Computed properties of MgIn4P4O (P-43m)

MgIn4P4O was built from MgY4P4O (P-43m; itself a randomly generated crystal) by replacing Y by In.

PBEsol: plane-wave DFT (VASP), gave the structure
MACE-MPA-0: machine-learned potential, relaxed for itself

Computing times, on virtual CPUs of a shared server
Method | k-points | One run
PBEsol (VASP) | 6×6×6 | 4.4 min on 1 CPU
HSE03 (VASP) | 3×3×3 | 10 min on 2 CPUs
MACE-MPA-0 | n/a | under 1 s on 1 CPU
One run is the wall time to compute the 10-atom cell from scratch, at fixed geometry with those k-points, plus any analysis of its bands, orbitals and charges, which differs between methods.

A machine-learned potential finds that this structure, once disturbed, distorts and gains at least 324 meV per atom. The density of states is a broadened average over interpolated bands, and can be 20% or more from the value at the Fermi level itself. The formation energy's elemental references include orthorhombic P.

data_MgIn4P4O
_symmetry_space_group_name_H-M 'P-43m'
_symmetry_Int_Tables_number 215
_cell_length_a 5.876
_cell_length_b 5.876
_cell_length_c 5.876
_cell_angle_alpha 90
_cell_angle_beta 90
_cell_angle_gamma 90
loop_
_atom_site_label
_atom_site_fract_x
_atom_site_fract_y
_atom_site_fract_z
O1 0 0 0
Mg1 0.5 0.5 0.5
P1 0.2573 0.2573 0.2573
In1 0.2166 0.2166 0.7834

Formation energy (eV/atom): PBEsol gives 0.074, MACE-MPA-0 gives 0.019
Volume per atom (Å³): PBEsol gives 20.29, MACE-MPA-0 gives 20.93
Density of states at E_F (states/eV per atom): PBEsol gives 0.59

It has no band gap in PBEsol, and the states at the Fermi level are mainly P p and O p.

At 0 K, MACE-MPA-0 finds it unstable, with imaginary vibration at the zone centre (down to 99i cm⁻¹). In PBEsol it is unstable against its elements.